Relaxed structures from a DFT study of W(NtBu)2(NMe2)2 adsorbed on Si(100)-(2×1), with one Cl on each dimer atom

They can include metastable forms and reference structures, such as a clean host or a free molecule. Learned potentials proposed many of the starting structures, and made any amorphous part.

A slab (C12Cl16H62N4Si112W), relaxed in r2SCAN+rVV10 with the first 64 atoms held:
207
Lattice="15.3747 0 0 0 15.3747 0 0 0 35" pbc="T T F"
H 1.139 0 5.004
H 2.705 0 5.004
H 4.983 0 5.004
H 6.548 0 5.004
H 8.826 0 5.004
H 10.392 0 5.004
H 12.67 0 5.004
H 14.236 0 5.004
H 1.137 3.844 5
H 2.707 3.844 5
H 4.981 3.844 5
H 6.55 3.844 5
H 8.824 3.844 5
H 10.394 3.844 5
H 12.668 3.844 5
H 14.238 3.844 5
H 1.139 7.687 5.004
H 2.705 7.687 5.004
H 4.983 7.687 5.004
H 6.548 7.687 5.004
H 8.826 7.687 5.004
H 10.392 7.687 5.004
H 12.67 7.687 5.004
H 14.236 7.687 5.004
H 1.137 11.531 5
H 2.707 11.531 5
H 4.981 11.531 5
H 6.55 11.531 5
H 8.824 11.531 5
H 10.394 11.531 5
H 12.668 11.531 5
H 14.238 11.531 5
Si 0 0 5.927
Si 3.844 0 5.927
Si 7.687 0 5.927
Si 11.531 0 5.927
Si 0 3.844 5.927
Si 3.844 3.844 5.927
Si 7.687 3.844 5.927
Si 11.531 3.844 5.927
Si 0 7.687 5.927
Si 3.844 7.687 5.927
Si 7.687 7.687 5.927
Si 11.531 7.687 5.927
Si 0 11.531 5.927
Si 3.844 11.531 5.927
Si 7.687 11.531 5.927
Si 11.531 11.531 5.927
Si 0 1.922 7.286
Si 3.844 1.922 7.286
Si 7.687 1.922 7.286
Si 11.531 1.922 7.286
Si 0 5.766 7.286
Si 3.844 5.766 7.286
Si 7.687 5.766 7.286
Si 11.531 5.766 7.286
Si 0 9.609 7.286
Si 3.844 9.609 7.286
Si 7.687 9.609 7.286
Si 11.531 9.609 7.286
Si 0 13.453 7.286
Si 3.844 13.453 7.286
Si 7.687 13.453 7.286
Si 11.531 13.453 7.286
Si 1.922 1.953 8.644
Si 5.765 1.953 8.644
Si 9.609 1.952 8.643
Si 13.453 1.953 8.643
Si 1.922 5.736 8.643
Si 5.765 5.735 8.643
Si 9.61 5.735 8.642
Si 13.453 5.736 8.644
Si 1.922 9.641 8.643
Si 5.765 9.64 8.643
Si 9.609 9.64 8.644
Si 13.453 9.641 8.643
Si 1.922 13.423 8.644
Si 5.765 13.423 8.643
Si 9.609 13.422 8.643
Si 13.453 13.423 8.643
Si 1.924 0.001 9.925
Si 5.765 0 9.924
Si 9.61 -0.001 9.923
Si 13.454 0 9.923
Si 1.92 7.689 9.923
Si 5.764 7.688 9.921
Si 9.609 7.687 9.923
Si 13.452 7.69 9.923
Si 1.922 3.844 10.078
Si 5.765 3.844 10.078
Si 9.61 3.844 10.077
Si 13.453 3.844 10.078
Si 1.923 11.532 10.08
Si 5.766 11.532 10.078
Si 9.609 11.532 10.079
Si 13.453 11.532 10.078
Si 0.001 0.001 11.247
Si 3.846 0.002 11.249
Si 11.532 0 11.245
Si -0.001 7.691 11.246
Si 3.842 7.688 11.244
Si 7.686 7.686 11.243
Si 11.531 7.689 11.246
Si 7.688 15.373 11.245
Si 0 3.844 11.475
Si 3.843 3.844 11.475
Si 7.688 3.845 11.473
Si 11.531 3.845 11.474
Si 0 11.532 11.476
Si 3.846 11.533 11.477
Si 7.686 11.532 11.476
Si 11.532 11.532 11.476
Si 0 1.83 12.728
Si 3.845 1.832 12.731
Si 7.69 1.83 12.721
Si 11.533 1.83 12.725
Si 3.842 5.859 12.724
Si 7.686 5.858 12.725
Si 11.53 5.86 12.726
Si 15.371 5.86 12.724
Si 0 9.519 12.73
Si 3.846 9.516 12.725
Si 7.687 9.515 12.722
Si 11.531 9.519 12.729
Si 0 13.546 12.727
Si 3.847 13.547 12.731
Si 7.686 13.546 12.73
Si 11.532 13.546 12.727
Si 1.922 1.207 13.941
Si 5.772 1.218 13.941
Si 9.611 1.21 13.935
Si 13.453 1.211 13.941
Si 1.918 6.482 13.933
Si 5.763 6.47 13.941
Si 9.607 6.483 13.935
Si 13.451 6.478 13.941
Si 1.925 8.899 13.94
Si 5.768 8.892 13.937
Si 9.607 8.9 13.938
Si 13.452 8.897 13.942
Si 1.922 14.163 13.94
Si 5.767 14.173 13.947
Si 9.61 14.166 13.941
Si 13.453 14.166 13.941
Cl 1.922 1.899 15.881
Cl 5.795 1.94 15.872
Cl 9.605 1.914 15.868
Cl 13.45 1.915 15.876
Cl 5.742 5.732 15.865
Cl 1.903 5.792 15.872
Cl 9.597 5.794 15.872
Cl 13.447 5.772 15.875
Cl 1.939 9.586 15.881
Cl 5.78 9.614 15.863
Cl 9.598 9.591 15.877
Cl 13.453 9.599 15.878
Cl 1.923 13.461 15.876
Cl 5.767 13.482 15.887
Cl 9.609 13.471 15.879
Cl 13.453 13.464 15.877
H 3.601 3.82 17.392
H 8.168 3.877 17.803
H 7.099 7.138 17.953
H 4.566 7.596 17.982
H 9.881 3.83 18.271
H 4.355 1.678 18.352
C 3.362 4.14 18.416
H 3.436 5.224 18.465
H 2.32 3.848 18.614
C 8.871 4.072 18.616
H 7.855 1.526 18.677
H 7.347 8.738 18.675
H 4.823 9.162 18.77
H 8.826 5.135 18.857
C 7.166 7.682 18.896
C 4.683 8.093 18.947
H 9.557 1.452 19.173
C 4.172 2.08 19.358
N 4.262 3.529 19.371
C 8.552 1.743 19.489
H 8.019 7.295 19.457
H 3.767 7.953 19.523
H 3.172 1.75 19.672
C 5.88 7.512 19.711
C 8.501 3.235 19.843
H 4.904 1.641 20.037
N 5.614 6.125 19.962
N 7.168 3.565 20.259
H 8.27 1.14 20.354
W 5.636 4.428 20.448
H 10.495 3.285 20.706
H 6.227 9.294 20.908
C 9.471 3.537 20.991
C 6.028 8.23 21.059
H 9.428 4.597 21.248
H 6.855 7.796 21.625
H 5.115 8.124 21.647
H 9.205 2.957 21.876
H 3.621 5.693 22.125
N 5.187 4.309 22.354
H 6.671 2.953 22.934
C 4.126 5.129 22.909
C 5.877 3.55 23.377
H 3.378 4.507 23.418
H 4.523 5.844 23.644
H 5.183 2.878 23.9
H 6.317 4.217 24.132

A slab (C12Cl16H62N4Si112W), relaxed in r2SCAN+rVV10 with the first 64 atoms held:
207
Lattice="15.3747 0 0 0 15.3747 0 0 0 35" pbc="T T F"
H 1.139 0 5.004
H 2.705 0 5.004
H 4.983 0 5.004
H 6.548 0 5.004
H 8.826 0 5.004
H 10.392 0 5.004
H 12.67 0 5.004
H 14.236 0 5.004
H 1.137 3.844 5
H 2.707 3.844 5
H 4.981 3.844 5
H 6.55 3.844 5
H 8.824 3.844 5
H 10.394 3.844 5
H 12.668 3.844 5
H 14.238 3.844 5
H 1.139 7.687 5.004
H 2.705 7.687 5.004
H 4.983 7.687 5.004
H 6.548 7.687 5.004
H 8.826 7.687 5.004
H 10.392 7.687 5.004
H 12.67 7.687 5.004
H 14.236 7.687 5.004
H 1.137 11.531 5
H 2.707 11.531 5
H 4.981 11.531 5
H 6.55 11.531 5
H 8.824 11.531 5
H 10.394 11.531 5
H 12.668 11.531 5
H 14.238 11.531 5
Si 0 0 5.927
Si 3.844 0 5.927
Si 7.687 0 5.927
Si 11.531 0 5.927
Si 0 3.844 5.927
Si 3.844 3.844 5.927
Si 7.687 3.844 5.927
Si 11.531 3.844 5.927
Si 0 7.687 5.927
Si 3.844 7.687 5.927
Si 7.687 7.687 5.927
Si 11.531 7.687 5.927
Si 0 11.531 5.927
Si 3.844 11.531 5.927
Si 7.687 11.531 5.927
Si 11.531 11.531 5.927
Si 0 1.922 7.286
Si 3.844 1.922 7.286
Si 7.687 1.922 7.286
Si 11.531 1.922 7.286
Si 0 5.766 7.286
Si 3.844 5.766 7.286
Si 7.687 5.766 7.286
Si 11.531 5.766 7.286
Si 0 9.609 7.286
Si 3.844 9.609 7.286
Si 7.687 9.609 7.286
Si 11.531 9.609 7.286
Si 0 13.453 7.286
Si 3.844 13.453 7.286
Si 7.687 13.453 7.286
Si 11.531 13.453 7.286
Si 1.922 1.953 8.643
Si 5.765 1.953 8.645
Si 9.609 1.953 8.642
Si 13.453 1.953 8.645
Si 1.922 5.734 8.642
Si 5.766 5.734 8.644
Si 9.609 5.735 8.643
Si 13.453 5.734 8.644
Si 1.922 9.64 8.643
Si 5.766 9.64 8.643
Si 9.609 9.639 8.643
Si 13.453 9.64 8.644
Si 1.922 13.423 8.643
Si 5.766 13.423 8.644
Si 9.609 13.422 8.643
Si 13.453 13.423 8.643
Si 1.921 0 9.923
Si 5.764 0 9.925
Si 9.607 0.001 9.922
Si 13.453 0 9.925
Si 1.922 7.687 9.921
Si 5.767 7.687 9.922
Si 9.611 7.686 9.924
Si 13.453 7.687 9.924
Si 1.922 3.843 10.078
Si 5.765 3.844 10.08
Si 9.609 3.844 10.078
Si 13.454 3.844 10.08
Si 1.922 11.532 10.077
Si 5.766 11.532 10.078
Si 9.609 11.531 10.078
Si 13.452 11.532 10.077
Si 0.001 0 11.248
Si 3.842 0 11.248
Si 7.687 0 11.247
Si 11.529 0.002 11.244
Si 0.001 7.686 11.243
Si 3.844 7.688 11.241
Si 7.689 7.686 11.246
Si 11.532 7.687 11.248
Si 0.003 3.845 11.478
Si 3.842 3.844 11.477
Si 7.688 3.843 11.476
Si 11.531 3.845 11.476
Si 0 11.532 11.474
Si 3.844 11.532 11.473
Si 7.688 11.53 11.475
Si 11.53 11.53 11.474
Si 0.003 1.83 12.729
Si 3.842 1.829 12.731
Si 7.687 1.829 12.728
Si 11.529 1.83 12.726
Si 0.004 5.861 12.729
Si 3.842 5.861 12.724
Si 7.689 5.857 12.727
Si 11.533 5.858 12.731
Si 0 9.517 12.721
Si 3.845 9.517 12.72
Si 7.688 9.516 12.726
Si 11.531 9.517 12.728
Si 0.002 13.545 12.73
Si 3.842 13.545 12.728
Si 7.687 13.545 12.727
Si 11.528 13.546 12.723
Si 1.922 1.206 13.947
Si 5.765 1.208 13.942
Si 9.609 1.209 13.941
Si 13.452 1.212 13.937
Si 1.925 6.489 13.942
Si 5.765 6.475 13.936
Si 9.61 6.478 13.942
Si 13.457 6.478 13.941
Si 1.922 8.912 13.937
Si 5.765 8.892 13.932
Si 9.609 8.898 13.941
Si 13.455 8.895 13.936
Si 1.923 14.16 13.948
Si 5.764 14.164 13.939
Si 9.609 14.165 13.941
Si 13.449 14.169 13.931
Cl 1.92 1.904 15.884
Cl 5.764 1.904 15.88
Cl 9.61 1.911 15.877
Cl 13.453 1.909 15.875
Cl 1.938 5.782 15.874
Cl 5.76 5.781 15.875
Cl 9.611 5.776 15.878
Cl 13.471 5.792 15.883
Cl 5.756 9.581 15.869
Cl 9.61 9.602 15.876
Cl 13.466 9.585 15.876
Cl 1.915 9.666 15.854
Cl 1.924 13.455 15.885
Cl 5.75 13.46 15.874
Cl 9.607 13.461 15.876
Cl 13.439 13.473 15.871
H 3.965 11.452 17.702
H 0.376 8.035 17.841
H 14.078 11.566 17.857
H 2.884 8.313 18.21
H 5.659 11.435 18.23
H 15.335 13.606 18.175
H 0.437 6.395 18.509
C 4.631 11.224 18.537
H 3.696 13.798 18.588
C 0.321 7.452 18.762
H 4.544 10.16 18.764
H 2.973 6.668 18.862
C 14.143 11.368 18.935
C 2.796 7.715 19.119
H 14.136 10.291 19.09
H 5.381 13.813 19.137
H 14.707 7.596 19.203
C 0.037 13.385 19.248
H 13.245 11.797 19.401
C 4.359 13.552 19.421
N 15.35 11.954 19.483
H 0.976 13.795 19.617
C 1.411 7.894 19.746
H 3.568 8.038 19.821
C 4.254 12.06 19.761
H 14.583 13.904 19.751
N 1.186 9.272 20.084
N 2.903 11.774 20.151
H 4.071 14.159 20.282
W 1.357 10.985 20.485
H 6.225 11.946 20.67
H 1.486 6.004 20.813
C 5.187 11.722 20.93
C 1.315 7.061 21.03
H 5.107 10.663 21.178
H 0.326 7.167 21.479
H 2.061 7.395 21.753
H 4.916 12.304 21.813
N 1.079 11.144 22.422
H 15.155 9.499 22.532
H 2.352 12.788 22.688
C 0.214 10.259 23.18
C 1.693 12.147 23.27
H 14.771 10.818 23.654
H 0.931 12.776 23.751
H 0.777 9.755 23.978
H 2.281 11.673 24.07

A slab (C12Cl16H62N4Si112W), relaxed in r2SCAN+rVV10 with the first 64 atoms held:
207
Lattice="15.3747 0 0 0 15.3747 0 0 0 35" pbc="T T F"
H 1.139 0 5.004
H 2.705 0 5.004
H 4.983 0 5.004
H 6.548 0 5.004
H 8.826 0 5.004
H 10.392 0 5.004
H 12.67 0 5.004
H 14.236 0 5.004
H 1.137 3.844 5
H 2.707 3.844 5
H 4.981 3.844 5
H 6.55 3.844 5
H 8.824 3.844 5
H 10.394 3.844 5
H 12.668 3.844 5
H 14.238 3.844 5
H 1.139 7.687 5.004
H 2.705 7.687 5.004
H 4.983 7.687 5.004
H 6.548 7.687 5.004
H 8.826 7.687 5.004
H 10.392 7.687 5.004
H 12.67 7.687 5.004
H 14.236 7.687 5.004
H 1.137 11.531 5
H 2.707 11.531 5
H 4.981 11.531 5
H 6.55 11.531 5
H 8.824 11.531 5
H 10.394 11.531 5
H 12.668 11.531 5
H 14.238 11.531 5
Si 0 0 5.927
Si 3.844 0 5.927
Si 7.687 0 5.927
Si 11.531 0 5.927
Si 0 3.844 5.927
Si 3.844 3.844 5.927
Si 7.687 3.844 5.927
Si 11.531 3.844 5.927
Si 0 7.687 5.927
Si 3.844 7.687 5.927
Si 7.687 7.687 5.927
Si 11.531 7.687 5.927
Si 0 11.531 5.927
Si 3.844 11.531 5.927
Si 7.687 11.531 5.927
Si 11.531 11.531 5.927
Si 0 1.922 7.286
Si 3.844 1.922 7.286
Si 7.687 1.922 7.286
Si 11.531 1.922 7.286
Si 0 5.766 7.286
Si 3.844 5.766 7.286
Si 7.687 5.766 7.286
Si 11.531 5.766 7.286
Si 0 9.609 7.286
Si 3.844 9.609 7.286
Si 7.687 9.609 7.286
Si 11.531 9.609 7.286
Si 0 13.453 7.286
Si 3.844 13.453 7.286
Si 7.687 13.453 7.286
Si 11.531 13.453 7.286
Si 1.922 1.953 8.643
Si 5.766 1.952 8.644
Si 9.609 1.953 8.643
Si 13.453 1.952 8.644
Si 1.922 5.736 8.643
Si 5.765 5.735 8.643
Si 9.609 5.735 8.643
Si 13.453 5.736 8.644
Si 1.922 9.641 8.643
Si 5.766 9.64 8.644
Si 9.609 9.64 8.643
Si 13.453 9.641 8.644
Si 1.922 13.422 8.643
Si 5.766 13.421 8.644
Si 9.609 13.422 8.643
Si 13.453 13.423 8.645
Si 1.921 0 9.922
Si 5.765 -0.001 9.923
Si 9.61 0 9.923
Si 13.452 0.001 9.925
Si 1.924 7.689 9.924
Si 5.766 7.687 9.924
Si 9.61 7.688 9.922
Si 13.454 7.689 9.924
Si 1.922 3.845 10.077
Si 5.765 3.844 10.077
Si 9.61 3.844 10.078
Si 13.453 3.844 10.078
Si 1.922 11.531 10.078
Si 5.766 11.531 10.08
Si 9.609 11.532 10.078
Si 13.452 11.532 10.08
Si 0.001 0.001 11.246
Si 3.843 -0.001 11.245
Si 11.529 0.001 11.249
Si 0.002 7.691 11.246
Si 3.845 7.689 11.247
Si 7.689 7.686 11.244
Si 11.532 7.688 11.245
Si 7.688 15.373 11.245
Si 0.001 3.844 11.474
Si 3.844 3.846 11.474
Si 7.687 3.845 11.473
Si 11.532 3.844 11.475
Si 0.001 11.531 11.476
Si 3.843 11.531 11.476
Si 7.689 11.532 11.478
Si 11.528 11.532 11.477
Si 0.001 1.83 12.727
Si 3.842 1.83 12.723
Si 7.686 1.83 12.72
Si 11.53 1.831 12.73
Si 0.004 5.86 12.723
Si 3.846 5.859 12.728
Si 7.689 5.858 12.726
Si 11.533 5.859 12.724
Si 0.001 9.519 12.73
Si 3.844 9.518 12.73
Si 7.689 9.514 12.725
Si 11.528 9.516 12.728
Si 0.001 13.546 12.726
Si 3.844 13.546 12.728
Si 7.689 13.547 12.731
Si 11.527 13.547 12.73
Si 1.923 1.211 13.94
Si 5.765 1.211 13.932
Si 9.604 1.219 13.941
Si 13.455 1.205 13.938
Si 1.924 6.478 13.941
Si 5.768 6.481 13.939
Si 9.612 6.467 13.942
Si 13.458 6.484 13.932
Si 1.923 8.897 13.943
Si 5.768 8.898 13.94
Si 9.607 8.889 13.941
Si 13.45 8.9 13.939
Si 1.922 14.166 13.941
Si 5.765 14.168 13.94
Si 9.608 14.173 13.947
Si 13.453 14.162 13.938
Cl 1.927 1.916 15.875
Cl 5.77 1.921 15.863
Cl 9.586 1.942 15.871
Cl 13.458 1.894 15.878
Cl 9.628 5.729 15.866
Cl 1.928 5.772 15.876
Cl 5.78 5.793 15.877
Cl 13.474 5.797 15.871
Cl 1.921 9.598 15.879
Cl 5.777 9.591 15.879
Cl 9.594 9.599 15.873
Cl 13.435 9.585 15.882
Cl 1.921 13.464 15.877
Cl 5.766 13.476 15.88
Cl 9.61 13.48 15.886
Cl 13.452 13.461 15.874
H 11.827 3.821 17.368
H 7.263 3.889 17.791
H 10.816 7.507 17.966
H 8.285 7.08 18.053
H 11.106 1.642 18.301
H 5.559 3.784 18.282
C 12.091 4.113 18.395
H 7.642 1.502 18.528
H 12.015 5.195 18.476
H 13.139 3.819 18.558
C 6.57 4.025 18.625
H 8.083 8.676 18.797
H 10.611 9.073 18.768
H 6.599 5.073 18.925
C 10.749 8.002 18.936
H 5.95 1.36 19.041
C 8.265 7.618 19.002
C 11.322 2.025 19.308
C 6.952 1.657 19.36
N 11.218 3.472 19.355
H 11.692 7.853 19.467
H 12.336 1.701 19.578
H 7.435 7.233 19.599
C 6.974 3.128 19.797
C 9.585 7.431 19.756
H 10.621 1.564 20.004
N 9.846 6.04 19.989
H 7.26 1.014 20.186
N 8.303 3.463 20.219
W 9.827 4.333 20.44
H 4.99 3.082 20.683
C 6.012 3.339 20.971
H 9.32 9.213 20.974
C 9.511 8.146 21.111
H 6.034 4.382 21.291
H 8.709 7.721 21.716
H 10.451 8.026 21.653
H 6.301 2.714 21.817
H 11.823 5.566 22.16
N 10.262 4.17 22.346
H 8.78 2.796 22.884
C 11.316 4.982 22.928
C 9.571 3.382 23.346
H 12.064 4.35 23.425
H 10.912 5.677 23.676
H 10.265 2.699 23.853
H 9.126 4.028 24.116

A slab (C12Cl16H62N4Si112W), relaxed in r2SCAN+rVV10 with the first 64 atoms held:
207
Lattice="15.3747 0 0 0 15.3747 0 0 0 35" pbc="T T F"
H 1.139 0 5.004
H 2.705 0 5.004
H 4.983 0 5.004
H 6.548 0 5.004
H 8.826 0 5.004
H 10.392 0 5.004
H 12.67 0 5.004
H 14.236 0 5.004
H 1.137 3.844 5
H 2.707 3.844 5
H 4.981 3.844 5
H 6.55 3.844 5
H 8.824 3.844 5
H 10.394 3.844 5
H 12.668 3.844 5
H 14.238 3.844 5
H 1.139 7.687 5.004
H 2.705 7.687 5.004
H 4.983 7.687 5.004
H 6.548 7.687 5.004
H 8.826 7.687 5.004
H 10.392 7.687 5.004
H 12.67 7.687 5.004
H 14.236 7.687 5.004
H 1.137 11.531 5
H 2.707 11.531 5
H 4.981 11.531 5
H 6.55 11.531 5
H 8.824 11.531 5
H 10.394 11.531 5
H 12.668 11.531 5
H 14.238 11.531 5
Si 0 0 5.927
Si 3.844 0 5.927
Si 7.687 0 5.927
Si 11.531 0 5.927
Si 0 3.844 5.927
Si 3.844 3.844 5.927
Si 7.687 3.844 5.927
Si 11.531 3.844 5.927
Si 0 7.687 5.927
Si 3.844 7.687 5.927
Si 7.687 7.687 5.927
Si 11.531 7.687 5.927
Si 0 11.531 5.927
Si 3.844 11.531 5.927
Si 7.687 11.531 5.927
Si 11.531 11.531 5.927
Si 0 1.922 7.286
Si 3.844 1.922 7.286
Si 7.687 1.922 7.286
Si 11.531 1.922 7.286
Si 0 5.766 7.286
Si 3.844 5.766 7.286
Si 7.687 5.766 7.286
Si 11.531 5.766 7.286
Si 0 9.609 7.286
Si 3.844 9.609 7.286
Si 7.687 9.609 7.286
Si 11.531 9.609 7.286
Si 0 13.453 7.286
Si 3.844 13.453 7.286
Si 7.687 13.453 7.286
Si 11.531 13.453 7.286
Si 1.922 1.952 8.642
Si 5.766 1.953 8.645
Si 9.609 1.954 8.645
Si 13.452 1.953 8.644
Si 1.922 5.736 8.642
Si 5.766 5.736 8.645
Si 9.609 5.735 8.644
Si 13.452 5.736 8.644
Si 1.922 9.642 8.641
Si 5.766 9.639 8.645
Si 9.609 9.638 8.644
Si 13.452 9.639 8.645
Si 1.922 13.422 8.64
Si 5.766 13.422 8.644
Si 9.609 13.423 8.643
Si 13.452 13.422 8.644
Si 5.766 0 9.925
Si 9.609 0.001 9.924
Si 13.452 0 9.924
Si 1.922 7.69 9.919
Si 5.768 7.687 9.927
Si 9.609 7.686 9.926
Si 13.451 7.687 9.926
Si 1.922 15.373 9.92
Si 1.922 3.844 10.076
Si 5.767 3.845 10.08
Si 9.609 3.845 10.082
Si 13.451 3.845 10.079
Si 1.922 11.532 10.075
Si 5.766 11.531 10.079
Si 9.609 11.531 10.076
Si 13.452 11.531 10.079
Si 7.689 0.001 11.248
Si 11.53 0.001 11.248
Si 0.003 7.69 11.242
Si 3.842 7.69 11.243
Si 0.002 15.372 11.243
Si 3.842 15.372 11.243
Si 7.689 7.684 11.253
Si 11.529 7.684 11.253
Si 0.001 3.845 11.473
Si 3.843 3.845 11.473
Si 7.687 3.846 11.481
Si 11.531 3.846 11.481
Si 0.002 11.533 11.473
Si 3.842 11.532 11.473
Si 7.69 11.531 11.475
Si 11.528 11.532 11.475
Si 0.003 1.828 12.72
Si 3.841 1.828 12.72
Si 7.688 1.83 12.731
Si 11.531 1.83 12.73
Si 0.004 5.861 12.721
Si 3.841 5.861 12.721
Si 7.688 5.858 12.742
Si 11.531 5.858 12.741
Si 0.003 9.52 12.723
Si 3.841 9.519 12.724
Si 7.691 9.518 12.729
Si 11.527 9.518 12.728
Si 0.002 13.544 12.727
Si 3.842 13.544 12.727
Si 7.69 13.545 12.728
Si 11.529 13.545 12.728
Si 1.922 1.211 13.939
Si 5.759 1.202 13.93
Si 9.61 1.211 13.946
Si 13.459 1.203 13.93
Si 1.922 6.479 13.94
Si 5.757 6.49 13.936
Si 13.462 6.491 13.935
Si 1.922 8.898 13.941
Si 5.764 8.906 13.935
Si 9.61 8.897 13.95
Si 13.454 8.907 13.934
Si 1.922 14.166 13.942
Si 5.766 14.161 13.937
Si 9.609 14.167 13.945
Si 13.452 14.161 13.938
Si 9.61 6.477 13.961
Cl 1.921 1.918 15.872
Cl 5.732 1.883 15.87
Cl 9.612 1.907 15.886
Cl 13.483 1.889 15.869
Cl 1.922 5.771 15.873
Cl 5.723 5.819 15.881
Cl 9.611 5.78 15.904
Cl 13.496 5.821 15.88
Cl 1.922 9.601 15.876
Cl 5.765 9.607 15.871
Cl 9.61 9.604 15.884
Cl 13.453 9.608 15.87
Cl 1.922 13.465 15.877
Cl 5.776 13.474 15.878
Cl 9.608 13.477 15.886
Cl 13.442 13.476 15.88
H 7.443 4.044 17.192
H 11.797 4.071 17.22
H 10.858 0.156 18.146
H 7.602 2.54 18.111
H 11.647 2.56 18.132
H 8.335 0.139 18.206
C 7.28 3.577 18.172
C 11.962 3.6 18.198
H 6.198 3.599 18.369
H 13.044 3.628 18.397
H 7.538 6.234 18.603
H 11.689 6.253 18.638
N 7.999 4.267 19.221
N 11.235 4.282 19.248
C 10.876 15.238 19.198
H 8.35 14.133 19.315
H 10.909 14.147 19.252
C 8.368 15.224 19.258
C 7.451 5.584 19.485
C 11.774 5.601 19.519
H 11.785 0.263 19.654
H 6.385 5.515 19.742
H 7.478 0.24 19.754
N 9.625 1.832 19.807
H 12.839 5.538 19.782
C 9.636 0.401 19.926
W 9.613 3.576 20.094
H 7.975 6.058 20.315
H 11.241 6.069 20.346
C 9.675 15.364 21.399
H 9.678 14.276 21.497
N 9.592 4.176 21.758
H 8.805 0.387 21.925
H 10.573 0.386 21.875
H 8.537 6.233 23.077
C 9.552 4.319 23.184
H 7.448 4.841 23.188
H 11.036 5.899 23.178
H 11.71 4.275 23.381
H 8.405 2.512 23.509
C 8.393 5.257 23.544
H 10.157 2.279 23.587
C 10.879 4.929 23.652
C 9.342 2.956 23.85
H 8.329 5.395 24.626
H 10.88 5.066 24.736
H 9.306 3.057 24.937

The free adsorbate (C12H30N4W), relaxed in r2SCAN+rVV10:
47
C12H30N4W
W 0.617 -0.377 0.22
C 0.172 3.508 0.88
C 0.292 2.706 -0.422
C 1.388 3.312 -1.308
C -1.045 2.718 -1.168
N 0.667 1.36 -0.097
H 1.121 3.502 1.417
H -0.59 3.066 1.524
H -0.103 4.544 0.67
H 1.49 2.736 -2.229
H 1.145 4.345 -1.568
H 2.346 3.301 -0.786
H -1.824 2.273 -0.547
H -0.965 2.137 -2.088
H -1.339 3.739 -1.422
C -3.197 -0.804 0.653
C -2.289 -1.491 -0.374
C -2.493 -3.01 -0.314
C -2.608 -0.979 -1.782
N -0.918 -1.204 -0.057
H -2.959 -1.152 1.659
H -3.049 0.277 0.62
H -4.247 -1.021 0.447
H -1.843 -3.506 -1.037
H -2.252 -3.386 0.681
H -3.529 -3.27 -0.543
H -2.468 0.101 -1.829
H -3.641 -1.212 -2.052
H -1.943 -1.445 -2.512
C 1.897 -2.594 -1.38
N 1.953 -1.207 -0.957
C 3.105 -0.523 -1.51
H 2.78 -3.148 -1.036
H 1.009 -3.081 -0.982
H 1.871 -2.665 -2.477
H 4.042 -0.981 -1.165
H 3.105 0.525 -1.216
H 3.099 -0.577 -2.608
C 1.905 0.275 2.872
N 1.049 -0.623 2.121
C 0.559 -1.711 2.946
H 2.237 1.101 2.246
H 2.792 -0.25 3.252
H 1.37 0.689 3.739
H -0.112 -2.35 2.376
H 0.015 -1.321 3.818
H 1.388 -2.325 3.324
